Relaxed structures: Fm-3m K2O(110) on Pm-3m CsBr(110)

3 cells of K2O(110) on 3 of CsBr(110), with [1-1-2] along [1-11]; the film is strained by −4.6% and −4.6% in the plane and +4.2% along its normal. The learned potential PET-MAD placed the film on the substrate, for up to three pairs of terminations. DFT then relaxed up to 6 Å on each side of the interface, with the rest of the substrate held and the rest of the film rigid, and the same atoms of each slab alone.

The interface (18 Br, 18 Cs, 54 K and 27 O atoms), relaxed in r2SCAN+rVV10:
117
Lattice="4.2709 6.04 0 -8.5418 6.04 0 0 0 50.4" pbc="T T F"
Cs -4.271 3.019 6.738
Cs 0 3.019 6.738
Br -6.407 6.035 6.725
Br -2.136 6.035 6.725
Br 2.135 6.035 6.725
Cs -4.271 9.059 6.738
Br -2.144 3.018 9.742
Br 2.127 3.018 9.742
Cs -8.531 6.049 9.748
Cs -4.26 6.049 9.748
Cs 0.011 6.049 9.748
Br -2.144 9.058 9.742
Cs -4.271 3.02 12.778
Cs 0 3.02 12.778
Br -6.406 6.04 12.778
Br -2.135 6.04 12.778
Br 2.135 6.04 12.778
Cs -4.271 9.06 12.778
Cs 0 0 15.798
Br -2.135 3.02 15.798
Br 2.135 3.02 15.798
Cs -4.271 6.04 15.798
Cs 0 6.04 15.798
Br -2.135 9.06 15.798
Cs 0.043 2.93 18.759
Cs -4.295 3.07 18.754
Br 2.118 5.985 18.799
Br -2.113 6.088 18.811
Br -6.373 6.036 18.896
Cs -4.255 9.086 18.991
Br -2.131 3.008 21.554
Cs 0.015 6.006 21.663
Br 1.992 2.937 22.006
Cs -3.982 5.925 21.957
Cs 3.991 6.165 22.064
Br -1.941 9.138 22.093
K -3.437 2.535 24.585
K -0.604 3.313 24.575
O 3.078 6.776 24.775
O -2.798 5.035 24.864
K 2.348 4.205 24.964
K -2.076 7.562 24.967
K -3.292 11.12 25.04
K -4.951 6.598 25.137
O -4.149 8.885 25.573
K 0.089 1.335 27.133
O 0.765 3.864 27.125
K -1.314 5.396 27.14
K 1.586 6.392 27.097
O -0.493 7.917 27.134
K -4.084 4.386 27.212
O -6.284 5.869 27.293
K -5.628 8.429 27.566
K -2.666 9.369 27.562
K -0.561 3.372 29.536
K 0.833 8.383 29.55
K 2.215 4.428 29.631
O -2.703 4.873 29.596
K -4.861 6.339 29.641
O 2.969 6.894 29.575
K -1.953 7.346 29.643
K -3.425 11.469 29.627
O -4.141 8.9 29.75
K 0.108 1.344 31.95
K -4.114 4.381 31.949
K -1.315 5.371 31.95
K 1.58 6.395 31.949
K -5.538 8.408 31.949
K -2.739 9.397 31.95
O 0.845 3.868 31.953
O -6.273 5.881 31.953
O -0.578 7.894 31.953
K -0.555 3.375 34.283
K 2.244 4.364 34.283
O -2.714 4.874 34.286
K -4.875 6.377 34.283
O 2.981 6.888 34.286
K -1.979 7.401 34.283
K 0.82 8.391 34.283
O -4.137 8.901 34.286
K -3.403 11.428 34.283
K 0.108 1.344 36.616
O 0.845 3.868 36.619
K -4.114 4.381 36.616
K -1.315 5.371 36.616
O -6.273 5.881 36.619
K 1.58 6.395 36.616
O -0.578 7.894 36.619
K -5.538 8.408 36.616
K -2.739 9.397 36.616
K -0.555 3.375 38.95
K 2.244 4.364 38.95
K -4.875 6.377 38.95
K -1.979 7.401 38.95
K 0.82 8.391 38.95
K -3.403 11.428 38.95
O -2.714 4.874 38.953
O 2.981 6.888 38.953
O -4.137 8.901 38.953
K 0.115 1.343 41.255
K -4.122 4.377 41.254
K -1.309 5.37 41.255
K 1.573 6.39 41.254
K -5.545 8.403 41.254
K -2.732 9.397 41.255
O 0.842 3.865 41.386
O -6.276 5.879 41.386
O -0.582 7.892 41.386
O -2.714 4.87 43.399
O 2.981 6.884 43.399
O -4.137 8.897 43.399
K -0.608 3.348 43.677
K 2.309 4.385 43.678
K -4.809 6.398 43.678
K -2.031 7.375 43.677
K 0.885 8.412 43.678
K -3.455 11.401 43.677

The strained slab of Fm-3m K2O(110) alone (54 K and 27 O atoms), relaxed in r2SCAN+rVV10:
81
Lattice="4.2709 6.04 0 -8.5418 6.04 0 0 0 32" pbc="T T F"
K -0.588 3.348 6.613
K 2.329 4.386 6.618
K -4.789 6.399 6.618
K -2.012 7.375 6.613
K 0.905 8.412 6.618
K -3.435 11.401 6.613
O -2.693 4.872 6.904
O 3.001 6.885 6.904
O -4.117 8.898 6.904
O 0.863 3.865 8.903
O -6.255 5.878 8.903
O -0.561 7.892 8.903
K 0.136 1.343 9.043
K -4.1 4.378 9.044
K -1.287 5.369 9.043
K 1.595 6.391 9.044
K -5.523 8.404 9.044
K -2.711 9.396 9.043
K -0.536 3.374 11.332
K 2.261 4.363 11.332
K -4.857 6.376 11.332
K -1.959 7.4 11.332
K 0.837 8.39 11.332
K -3.383 11.427 11.332
O -2.698 4.874 11.391
O 2.997 6.887 11.391
O -4.121 8.9 11.391
K 0.123 1.343 13.659
O 0.86 3.867 13.662
K -4.1 4.381 13.659
K -1.301 5.37 13.659
O -6.258 5.88 13.662
K 1.595 6.394 13.659
O -0.564 7.894 13.662
K -5.524 8.407 13.659
K -2.725 9.397 13.659
K -0.541 3.374 15.992
K 2.258 4.363 15.992
O -2.699 4.874 15.995
K -4.86 6.377 15.992
O 2.996 6.887 15.995
K -1.964 7.401 15.992
K 0.835 8.39 15.992
O -4.123 8.9 15.995
K -3.388 11.427 15.992
K 0.123 1.343 18.326
O 0.86 3.867 18.328
K -4.1 4.381 18.325
K -1.301 5.37 18.326
O -6.258 5.88 18.328
K 1.595 6.394 18.325
O -0.564 7.894 18.328
K -5.524 8.407 18.325
K -2.725 9.397 18.326
K -0.541 3.374 20.659
K 2.258 4.363 20.659
O -2.699 4.874 20.662
K -4.86 6.377 20.659
O 2.996 6.887 20.662
K -1.964 7.401 20.659
K 0.835 8.39 20.659
O -4.123 8.9 20.662
K -3.388 11.427 20.659
K 0.129 1.343 22.964
K -4.107 4.376 22.963
K -1.294 5.369 22.964
K 1.588 6.39 22.963
K -5.53 8.403 22.963
K -2.718 9.396 22.964
O 0.856 3.865 23.095
O -6.262 5.878 23.095
O -0.567 7.891 23.095
O -2.699 4.87 25.108
O 2.995 6.883 25.108
O -4.123 8.896 25.108
K -0.593 3.348 25.386
K 2.324 4.384 25.387
K -4.795 6.398 25.387
K -2.017 7.374 25.386
K 0.9 8.411 25.387
K -3.44 11.401 25.386
